Relaxed structures from a DFT study of these cases:
- N on Si's site near the interface of pseudomorphic Si0.75Ge0.25 on Si(001)
- N on Si's site with added H near the interface of pseudomorphic Si0.75Ge0.25 on Si(001)

They can include metastable forms and reference structures, such as a clean host or a free molecule. Learned potentials proposed many of the starting structures, and made any amorphous part.

A periodic cell (Ge30HNSi209, charge +2), relaxed in r2SCAN:
241
Lattice="12.174 0 0 0 12.174 0 0 0 32.9198" pbc="T T T"
Si 7.901 0.589 0.691
Si 11.55 1.845 0.696
Si 3.025 3.024 0.715
Si 6.667 4.276 0.692
Ge 10.331 5.466 0.716
Si 1.819 6.676 0.711
Si 5.457 7.913 0.706
Ge 9.109 9.124 0.715
Ge 0.618 10.3 0.694
Si 4.257 11.554 0.718
Ge 0.006 0.018 2.09
Si 3.653 1.208 2.083
Ge 7.302 2.436 2.085
Si 10.961 3.627 2.108
Si 2.401 4.845 2.066
Si 6.098 6.1 2.058
Si 9.744 7.301 2.121
Si 1.225 8.473 2.111
Si 4.85 9.728 2.089
Si 8.466 10.969 2.09
Ge 4.246 5.489 3.443
Si 7.906 6.7 3.439
Si 1.86 0.601 3.47
Si 5.465 1.788 3.464
Si 9.158 3.02 3.478
Si 0.6 4.267 3.462
Si 11.577 7.885 3.477
Si 3.036 9.125 3.47
Si 6.667 10.342 3.462
Ge 10.305 11.557 3.497
Si 3.615 7.312 4.848
Si 7.297 8.509 4.794
Si 10.976 9.702 4.832
Si 2.468 10.966 4.828
Si 6.09 12.168 4.841
Si 9.724 1.235 4.893
Ge 1.213 2.428 4.87
Ge 4.871 3.619 4.878
Ge 8.533 4.87 4.854
Si 0.008 6.071 4.859
Si 7.894 0.629 6.222
Si 10.387 5.456 6.25
Si 1.828 6.673 6.231
Ge 5.486 7.879 6.211
Ge 9.14 9.07 6.204
Ge 0.626 10.357 6.226
Si 4.266 11.606 6.205
Si 11.542 1.815 6.27
Si 3.036 3.041 6.285
Si 6.711 4.245 6.262
Si 0.011 0.019 7.644
Si 3.666 1.218 7.622
Si 7.315 2.431 7.618
Si 10.969 3.643 7.635
Si 2.441 4.868 7.631
Si 6.09 6.046 7.627
Si 9.734 7.241 7.619
Si 1.224 8.492 7.59
Ge 4.897 9.784 7.609
Ge 8.549 10.968 7.614
Si 1.847 0.621 8.993
Si 5.49 1.85 8.978
Si 9.139 3.025 8.991
Si 0.622 4.255 9.002
Si 4.278 5.436 8.995
Si 7.917 6.641 8.973
Ge 11.57 7.905 9.002
Ge 3.026 9.135 9.009
Si 6.728 10.357 9.01
Si 10.387 11.565 9.021
Ge 6.143 0.038 10.389
Si 9.747 1.206 10.362
Si 1.267 2.443 10.361
Si 4.892 3.636 10.386
Si 8.506 4.836 10.352
Si 0.046 6.068 10.384
Ge 3.682 7.26 10.419
Ge 7.332 8.496 10.373
Si 10.973 9.754 10.408
Si 2.401 10.979 10.381
Ge 11.597 1.788 11.74
Si 3.067 3.046 11.75
Ge 10.34 5.499 11.729
Si 7.977 0.66 11.802
Si 6.717 4.249 11.759
Si 1.83 6.658 11.796
Si 5.531 7.861 11.803
Si 9.156 9.15 11.768
Si 0.628 10.331 11.769
Ge 4.25 11.587 11.767
Si 2.485 4.848 13.147
Si 9.723 7.33 13.133
Si 1.262 8.511 13.125
Si 8.542 10.969 13.128
Si 3.635 1.246 13.152
Si 7.376 2.488 13.178
Ge 10.98 3.651 13.169
Si 6.138 6.048 13.17
Ge 4.894 9.701 13.178
Si 0.035 12.127 13.159
Si 1.851 0.561 14.515
Ge 5.498 1.863 14.527
Si 0.683 4.214 14.495
Si 4.302 5.467 14.523
Si 7.957 6.691 14.544
Ge 11.579 7.904 14.504
Si 6.748 10.398 14.532
Si 10.345 11.572 14.487
Si 9.156 3.148 14.607
Si 3.043 9.091 14.552
Ge 9.736 1.223 15.903
Ge 1.264 2.396 15.921
Si 4.94 3.711 15.949
Ge 0.096 6.021 15.897
Si 3.708 7.282 15.894
Si 7.286 8.509 15.874
Si 10.965 9.754 15.886
Si 2.431 10.92 15.893
Si 6.062 12.166 15.908
Si 8.641 4.992 16.046
Si 9.026 9.393 17.104
Si 7.844 0.67 17.252
Si 11.586 1.761 17.302
Si 3.122 3.051 17.29
Si 6.773 4.355 17.32
Si 1.923 6.663 17.265
Si 5.493 7.935 17.277
Si 0.599 10.311 17.258
Si 4.234 11.55 17.263
Si 10.548 5.548 17.472
Si 3.661 1.203 18.635
Si 1.006 8.391 18.565
Si 4.752 9.712 18.633
Si 8.39 11.015 18.631
Si 7.315 2.483 18.654
Si 11.039 3.576 18.654
Si 2.544 4.868 18.655
Si 6.319 6.235 18.682
Si 12.149 12.092 18.652
Si 11.177 7.135 19.272
N 9.708 7.976 19.826
Si 1.817 0.564 19.983
Si 5.478 1.842 19.999
Si 9.169 3.042 20.002
Si 0.711 4.151 20
Si 4.403 5.528 19.993
Si 2.873 9.032 19.961
Si 6.579 10.338 20.015
Si 10.267 11.488 19.962
Si 8.184 6.989 20.144
Si 10.262 9.306 20.913
Si 12.093 5.987 21.207
H 11.709 8.967 21.214
Si 8.555 4.926 21.322
Si 3.591 7.275 21.339
Si 2.417 10.908 21.317
Si 6.054 0.015 21.361
Si 9.719 1.169 21.358
Si 1.249 2.356 21.376
Si 4.882 3.67 21.355
Si 7.134 8.573 21.487
Si 1.724 6.668 22.612
Si 7.883 0.614 22.725
Si 11.549 1.815 22.703
Si 3.048 3.045 22.714
Si 6.708 4.296 22.686
Si 10.352 5.452 22.708
Si 4.234 11.559 22.729
Si 5.334 7.897 22.773
Si 8.975 9.13 22.828
Si 0.799 10.408 22.902
Si 2.37 4.874 24.037
Si 12.103 0.017 24.104
Si 3.631 1.218 24.077
Si 7.292 2.46 24.063
Si 10.938 3.635 24.083
Si 6.05 6.078 24.084
Si 9.705 7.272 24.078
Si 1.172 8.453 24.075
Si 4.817 9.749 24.112
Si 8.483 11.002 24.128
Si 5.467 1.825 25.431
Si 9.11 3.034 25.443
Si 0.583 4.25 25.439
Si 4.207 5.465 25.416
Si 7.882 6.675 25.448
Si 1.819 0.601 25.451
Si 11.516 7.899 25.453
Si 3.006 9.126 25.464
Si 6.662 10.346 25.468
Si 10.313 11.563 25.492
Si 6.054 0.003 26.811
Si 9.71 1.226 26.83
Si 1.183 2.432 26.809
Si 4.828 3.643 26.788
Si 8.489 4.852 26.81
Si 12.142 6.072 26.807
Si 3.622 7.282 26.8
Si 7.284 8.508 26.806
Si 10.93 9.725 26.823
Si 2.39 10.947 26.817
Si 7.881 0.602 28.178
Si 11.542 1.826 28.183
Si 3.023 3.027 28.165
Si 6.656 4.246 28.16
Si 10.315 5.464 28.169
Si 1.797 6.686 28.165
Si 5.455 7.9 28.158
Si 9.102 9.12 28.178
Si 0.578 10.341 28.184
Si 4.232 11.561 28.172
Si 3.625 1.21 29.537
Si 7.267 2.427 29.534
Si 10.934 3.651 29.544
Si 2.41 4.861 29.523
Si 6.055 6.073 29.523
Si 9.713 7.291 29.53
Si 1.202 8.514 29.533
Si 4.85 9.725 29.518
Si 8.498 10.952 29.536
Si 12.153 12.171 29.538
Si 1.807 0.6 30.901
Si 5.452 1.816 30.906
Si 9.101 3.031 30.893
Si 0.596 4.256 30.895
Si 4.235 5.467 30.893
Si 7.881 6.686 30.883
Si 11.546 7.898 30.882
Si 3.036 9.116 30.89
Si 6.671 10.338 30.889
Si 10.329 11.565 30.893
Si 8.479 4.859 32.241
Si 7.26 8.505 32.243
Si 10.939 9.727 32.225
Si 2.458 10.951 32.244
Si 9.723 1.213 32.262
Si 1.204 2.431 32.259
Si 4.839 3.646 32.265
Si 0.005 6.09 32.251
Si 3.634 7.294 32.265
Si 6.069 12.161 32.261

A periodic cell (Ge30HNSi209, charge +1, net moment 1 μB), relaxed in r2SCAN:
241
Lattice="12.174 0 0 0 12.174 0 0 0 32.9198" pbc="T T T"
Si 7.916 0.59 0.686
Si 11.569 1.843 0.688
Si 3.04 3.024 0.705
Si 6.68 4.277 0.685
Ge 10.343 5.466 0.709
Si 1.829 6.676 0.703
Si 5.466 7.914 0.702
Ge 9.119 9.125 0.712
Ge 0.629 10.3 0.688
Si 4.269 11.557 0.712
Ge 0.011 0.02 2.088
Si 3.656 1.212 2.08
Ge 7.307 2.439 2.082
Si 10.967 3.628 2.103
Si 2.405 4.846 2.059
Si 6.102 6.102 2.054
Si 9.747 7.303 2.118
Si 1.227 8.475 2.106
Si 4.853 9.733 2.085
Si 8.47 10.973 2.088
Ge 4.246 5.499 3.44
Si 7.907 6.711 3.438
Si 1.86 0.613 3.469
Si 5.466 1.8 3.462
Si 9.16 3.031 3.475
Si 0.6 4.278 3.459
Si 11.577 7.896 3.476
Si 3.036 9.138 3.466
Si 6.666 10.354 3.462
Ge 10.303 11.57 3.497
Si 6.081 0.009 4.844
Si 3.607 7.327 4.844
Si 7.289 8.523 4.795
Si 10.967 9.716 4.833
Si 2.459 10.98 4.829
Si 9.713 1.25 4.897
Ge 1.201 2.442 4.873
Ge 4.862 3.633 4.88
Ge 8.525 4.883 4.856
Si -0.001 6.085 4.86
Si 7.879 0.652 6.229
Si 1.818 6.697 6.229
Ge 5.475 7.898 6.211
Ge 9.128 9.093 6.208
Ge 0.612 10.381 6.228
Si 4.253 11.627 6.207
Si 11.524 1.84 6.276
Si 3.023 3.062 6.287
Si 6.7 4.265 6.266
Si 10.374 5.478 6.255
Si 3.645 1.243 7.628
Si 7.292 2.457 7.63
Si 10.943 3.671 7.649
Si 2.42 4.896 7.631
Si 6.071 6.07 7.633
Si 9.712 7.266 7.627
Si 1.201 8.517 7.592
Ge 4.874 9.805 7.61
Ge 8.527 10.992 7.624
Si 12.161 0.046 7.651
Si 1.822 0.653 8.998
Si 5.463 1.877 8.99
Si 9.108 3.059 9.011
Si 0.602 4.292 9.006
Si 4.253 5.467 8.998
Si 7.893 6.671 8.986
Ge 11.546 7.938 9.009
Ge 3 9.165 9.01
Si 6.701 10.38 9.017
Si 10.364 11.599 9.033
Ge 6.102 0.06 10.396
Si 9.714 1.243 10.379
Si 1.24 2.485 10.366
Si 4.856 3.673 10.397
Si 8.463 4.875 10.38
Si 0.012 6.104 10.396
Ge 3.65 7.295 10.422
Ge 7.299 8.528 10.392
Si 10.94 9.787 10.421
Si 2.366 11.013 10.384
Ge 11.575 1.838 11.747
Ge 10.305 5.544 11.748
Si 7.934 0.682 11.808
Si 3.031 3.088 11.768
Si 6.66 4.298 11.788
Si 1.797 6.705 11.802
Si 5.487 7.9 11.816
Si 9.123 9.193 11.789
Si 0.597 10.372 11.778
Ge 4.207 11.605 11.778
Si 1.222 8.557 13.139
Si 12.17 0.006 13.158
Si 3.597 1.278 13.157
Si 7.316 2.514 13.171
Ge 10.94 3.698 13.189
Si 2.436 4.903 13.162
Si 6.06 6.103 13.211
Si 9.679 7.374 13.158
Ge 4.856 9.738 13.202
Si 8.502 11.014 13.153
Si 1.811 0.612 14.522
Ge 5.455 1.874 14.54
Si 0.638 4.292 14.522
Ge 11.537 7.986 14.523
Si 10.33 11.62 14.497
Si 9.096 3.158 14.59
Si 4.21 5.534 14.587
Si 7.893 6.741 14.556
Si 2.999 9.13 14.579
Si 6.712 10.397 14.557
Si 6.051 0.014 15.927
Ge 9.703 1.273 15.915
Ge 1.226 2.463 15.918
Si 4.866 3.728 15.944
Ge 0.01 6.103 15.928
Si 7.274 8.562 15.914
Si 10.906 9.842 15.893
Si 2.407 10.978 15.902
Si 8.551 4.993 15.998
Si 3.57 7.345 16.006
Si 0.557 10.428 17.25
Si 7.849 0.648 17.289
Si 11.545 1.905 17.304
Si 3.068 3.096 17.311
Si 6.707 4.325 17.294
Si 5.458 7.943 17.289
Si 9.099 9.207 17.253
Si 4.221 11.573 17.28
Si 10.389 5.626 17.413
Si 1.726 6.781 17.43
Si 12.136 0.064 18.627
Si 3.642 1.237 18.646
Si 7.292 2.482 18.646
Si 8.439 10.995 18.626
Si 10.97 3.719 18.682
Si 2.453 4.911 18.689
Si 6.182 6.159 18.663
Si 9.983 7.619 18.737
Si 0.829 8.625 18.738
Si 4.74 9.721 18.652
N 11.353 8.539 19.532
Si 1.824 0.572 19.996
Si 5.478 1.83 20.006
Si 9.138 3.058 20.005
Si 0.667 4.177 20.044
Si 4.327 5.502 20.015
Si 8.08 6.781 20.009
Si 2.86 9.076 20.008
Si 6.619 10.329 19.993
Si 10.3 11.594 19.954
H 11.879 6.992 20.717
Si 10.992 9.602 20.985
Si 9.732 1.218 21.358
Si 1.242 2.36 21.387
Si 4.881 3.652 21.37
Si 8.553 4.886 21.364
Si 3.623 7.288 21.367
Si 7.286 8.521 21.36
Si 2.438 10.931 21.363
Si 6.08 12.167 21.356
Si 0.087 5.845 21.554
Si 9.229 9.052 22.572
Si 0.563 10.213 22.575
Si 7.923 0.574 22.71
Si 11.57 1.766 22.724
Si 3.067 3.007 22.734
Si 6.721 4.248 22.714
Si 5.467 7.891 22.712
Si 4.268 11.539 22.719
Si 10.354 5.367 22.799
Si 1.891 6.606 22.805
Si 9.76 7.268 24.048
Si 8.593 10.884 23.995
Si 12.153 12.055 24.005
Si 3.662 1.178 24.085
Si 7.316 2.403 24.073
Si 10.96 3.554 24.136
Si 2.479 4.796 24.145
Si 6.089 6.063 24.076
Si 1.216 8.477 24.052
Si 4.879 9.713 24.074
Si 1.809 0.537 25.392
Si 5.494 1.79 25.438
Si 7.93 6.673 25.42
Si 11.574 7.876 25.429
Si 3.042 9.104 25.42
Si 6.748 10.298 25.387
Si 10.357 11.513 25.422
Si 9.125 2.98 25.471
Si 0.62 4.208 25.465
Si 4.299 5.432 25.473
Si 9.743 1.156 26.81
Si 1.218 2.364 26.79
Si 4.895 3.605 26.819
Si 8.527 4.84 26.792
Si 0.003 6.053 26.8
Si 3.653 7.278 26.789
Si 7.318 8.491 26.788
Si 10.963 9.7 26.796
Si 2.44 10.923 26.789
Si 6.121 12.125 26.77
Si 5.485 7.889 28.145
Si 4.28 11.533 28.136
Si 7.917 0.564 28.168
Si 11.571 1.786 28.165
Si 3.05 2.997 28.151
Si 6.713 4.229 28.172
Si 10.35 5.447 28.16
Si 1.833 6.67 28.156
Si 9.138 9.102 28.161
Si 0.617 10.318 28.155
Si 3.669 1.184 29.516
Si 7.314 2.401 29.528
Si 10.96 3.623 29.524
Si 2.438 4.837 29.508
Si 6.082 6.063 29.515
Si 9.736 7.274 29.519
Si 1.224 8.498 29.52
Si 4.877 9.712 29.509
Si 8.525 10.924 29.532
Si 0.01 12.142 29.525
Si 1.839 0.585 30.882
Si 5.482 1.806 30.892
Si 9.134 3.016 30.889
Si 0.619 4.242 30.88
Si 4.256 5.458 30.882
Si 7.903 6.678 30.878
Si 11.566 7.888 30.872
Si 3.057 9.107 30.878
Si 6.692 10.327 30.885
Si 10.355 11.55 30.884
Si 1.225 2.419 32.245
Si 8.496 4.85 32.232
Si 0.019 6.079 32.238
Si 7.273 8.498 32.241
Si 10.953 9.717 32.221
Si 2.475 10.943 32.236
Si 9.747 1.2 32.259
Si 4.859 3.638 32.254
Si 3.649 7.286 32.255
Si 6.088 12.155 32.255

A periodic cell (Ge30HNSi209, charge +1, net moment 1 μB), relaxed in HSE06:
241
Lattice="12.174 0 0 0 12.174 0 0 0 32.9198" pbc="T T T"
Si 7.901 0.597 0.682
Si 11.551 1.853 0.687
Si 3.026 3.028 0.707
Si 6.667 4.285 0.684
Ge 10.332 5.471 0.711
Si 1.817 6.68 0.706
Si 5.455 7.922 0.7
Ge 9.107 9.133 0.71
Ge 0.616 10.306 0.689
Si 4.257 11.562 0.712
Ge 0.006 0.027 2.086
Si 3.654 1.214 2.078
Ge 7.305 2.443 2.081
Si 10.965 3.632 2.104
Si 2.401 4.848 2.059
Si 6.101 6.109 2.05
Si 9.746 7.309 2.118
Si 1.226 8.477 2.107
Si 4.849 9.736 2.084
Si 8.463 10.98 2.085
Ge 4.246 5.497 3.438
Si 7.908 6.711 3.434
Si 1.862 0.611 3.467
Si 5.465 1.796 3.461
Si 9.162 3.028 3.477
Si 0.601 4.275 3.46
Si 11.579 7.893 3.476
Si 3.036 9.136 3.466
Si 6.664 10.354 3.459
Ge 10.3 11.569 3.498
Si 6.09 0.005 4.841
Si 3.613 7.323 4.844
Si 7.298 8.52 4.788
Si 10.978 9.711 4.829
Si 2.47 10.977 4.826
Si 9.723 1.247 4.899
Ge 1.214 2.437 4.873
Ge 4.872 3.628 4.88
Ge 8.537 4.881 4.854
Si 0.009 6.079 4.858
Si 7.89 0.646 6.226
Si 1.828 6.684 6.229
Ge 5.486 7.89 6.208
Ge 9.14 9.082 6.204
Ge 0.625 10.371 6.228
Si 4.266 11.622 6.205
Si 11.541 1.826 6.277
Si 3.036 3.052 6.292
Si 6.713 4.256 6.266
Si 10.39 5.465 6.254
Si 3.668 1.23 7.629
Si 7.314 2.445 7.626
Si 10.97 3.653 7.643
Si 2.44 4.882 7.631
Si 6.092 6.058 7.627
Si 9.734 7.25 7.62
Si 1.221 8.502 7.588
Ge 4.896 9.796 7.608
Ge 8.553 10.982 7.617
Si 0.013 0.032 7.654
Si 1.85 0.633 9.003
Si 5.49 1.864 8.989
Si 9.14 3.033 9.001
Si 0.625 4.269 9.007
Si 4.277 5.452 8.993
Si 7.919 6.652 8.976
Ge 11.567 7.92 9.008
Ge 3.02 9.149 9.01
Si 6.729 10.368 9.012
Si 10.389 11.581 9.034
Ge 6.146 0.046 10.393
Si 9.747 1.22 10.38
Si 1.269 2.459 10.368
Si 4.888 3.659 10.389
Si 8.508 4.849 10.354
Si 0.045 6.081 10.39
Ge 3.681 7.274 10.42
Ge 7.339 8.51 10.38
Si 10.972 9.768 10.419
Si 2.403 10.992 10.391
Ge 10.339 5.517 11.741
Si 7.977 0.65 11.819
Ge 11.605 1.802 11.759
Si 3.063 3.072 11.76
Si 6.718 4.263 11.757
Si 1.828 6.676 11.801
Si 5.531 7.876 11.803
Si 9.157 9.17 11.789
Si 0.627 10.349 11.778
Ge 4.257 11.583 11.78
Si 3.643 1.263 13.141
Si 9.722 7.347 13.149
Si 1.266 8.531 13.128
Si 7.358 2.488 13.162
Ge 10.975 3.672 13.189
Si 2.466 4.872 13.164
Si 6.141 6.067 13.162
Ge 4.936 9.713 13.205
Si 8.554 10.978 13.169
Si 0.03 12.136 13.176
Si 1.858 0.602 14.501
Ge 5.5 1.844 14.536
Si 0.662 4.266 14.543
Si 4.308 5.472 14.51
Ge 11.58 7.956 14.518
Si 3.055 9.113 14.544
Si 10.37 11.56 14.537
Si 9.129 3.12 14.589
Si 7.943 6.712 14.55
Si 6.79 10.349 14.601
Ge 9.732 1.232 15.92
Ge 1.246 2.419 15.931
Si 4.893 3.694 15.935
Ge 0.038 6.092 15.949
Si 3.731 7.299 15.869
Si 10.972 9.772 15.943
Si 2.487 10.974 15.863
Si 6.109 12.162 15.928
Si 8.56 4.95 15.984
Si 7.399 8.506 15.97
Si 0.652 10.421 17.221
Si 7.893 0.604 17.311
Si 11.567 1.822 17.325
Si 3.085 3.071 17.313
Si 6.72 4.283 17.296
Si 1.939 6.69 17.253
Si 5.523 7.924 17.272
Si 4.273 11.575 17.271
Si 10.389 5.534 17.414
Si 9.229 9.11 17.394
Si 1.514 8.638 18.426
Si 3.662 1.224 18.645
Si 6.102 6.102 18.648
Si 4.917 9.758 18.622
Si 7.297 2.438 18.654
Si 10.944 3.638 18.672
Si 2.449 4.896 18.67
Si 8.521 10.955 18.656
Si 0.012 12.163 18.662
Si 9.829 7.333 18.918
H 11.983 8.05 19.701
Si 1.813 0.668 20.004
Si 5.473 1.827 20.017
Si 9.13 2.982 20.024
Si 0.55 4.39 19.996
Si 4.272 5.498 20.023
Si 3.107 9.186 20.008
Si 6.709 10.341 20.02
Si 10.378 11.427 19.996
Si 7.894 6.67 20.077
N 11.169 7.779 20.302
Si 11.948 6.262 21.306
Si 10.882 9.464 21.305
Si 9.743 1.118 21.367
Si 1.169 2.515 21.359
Si 4.84 3.65 21.372
Si 8.47 4.802 21.393
Si 3.606 7.322 21.357
Si 7.234 8.499 21.398
Si 2.402 10.986 21.353
Si 6.065 12.163 21.37
Si 1.709 6.761 22.648
Si 0.558 10.248 22.642
Si 7.894 0.582 22.727
Si 11.541 1.813 22.709
Si 3.003 3.057 22.719
Si 10.263 5.476 22.742
Si 9.066 9.067 22.747
Si 4.227 11.567 22.728
Si 6.646 4.234 22.752
Si 5.41 7.905 22.752
Si 2.348 4.9 24.023
Si 12.128 12.117 24.018
Si 3.614 1.221 24.076
Si 7.277 2.408 24.091
Si 10.931 3.639 24.072
Si 6.042 6.076 24.095
Si 9.679 7.276 24.133
Si 1.187 8.523 24.1
Si 4.831 9.744 24.096
Si 8.506 10.938 24.084
Si 1.782 0.571 25.404
Si 5.442 1.813 25.442
Si 9.1 3.04 25.439
Si 0.573 4.258 25.432
Si 4.187 5.485 25.413
Si 6.671 10.332 25.443
Si 10.328 11.552 25.435
Si 7.854 6.677 25.478
Si 11.529 7.903 25.453
Si 3.014 9.13 25.456
Si 9.719 1.212 26.795
Si 1.182 2.412 26.771
Si 4.819 3.652 26.777
Si 8.484 4.85 26.817
Si 12.141 6.076 26.808
Si 3.617 7.298 26.803
Si 7.27 8.517 26.819
Si 10.93 9.733 26.809
Si 2.403 10.955 26.805
Si 6.059 12.163 26.801
Si 3.009 3.025 28.144
Si 7.887 0.603 28.155
Si 11.543 1.823 28.158
Si 6.645 4.249 28.157
Si 10.314 5.466 28.168
Si 1.796 6.689 28.165
Si 5.444 7.902 28.166
Si 9.103 9.128 28.17
Si 0.584 10.343 28.166
Si 4.234 11.558 28.164
Si 12.157 -0.001 29.521
Si 3.631 1.215 29.522
Si 7.269 2.425 29.52
Si 10.935 3.646 29.53
Si 2.411 4.857 29.513
Si 6.053 6.075 29.523
Si 9.711 7.296 29.523
Si 1.198 8.518 29.526
Si 4.845 9.73 29.52
Si 8.499 10.959 29.526
Si 1.81 0.605 30.886
Si 5.452 1.82 30.895
Si 9.1 3.034 30.88
Si 0.596 4.257 30.885
Si 4.231 5.468 30.889
Si 7.88 6.69 30.878
Si 11.543 7.903 30.875
Si 3.031 9.119 30.887
Si 6.67 10.345 30.881
Si 10.332 11.572 30.88
Si 1.207 2.434 32.249
Si 8.48 4.862 32.231
Si 0.006 6.093 32.24
Si 7.259 8.512 32.235
Si 10.938 9.734 32.215
Si 2.459 10.958 32.236
Si 9.726 1.218 32.252
Si 4.842 3.648 32.258
Si 3.633 7.296 32.26
Si 6.07 12.167 32.254
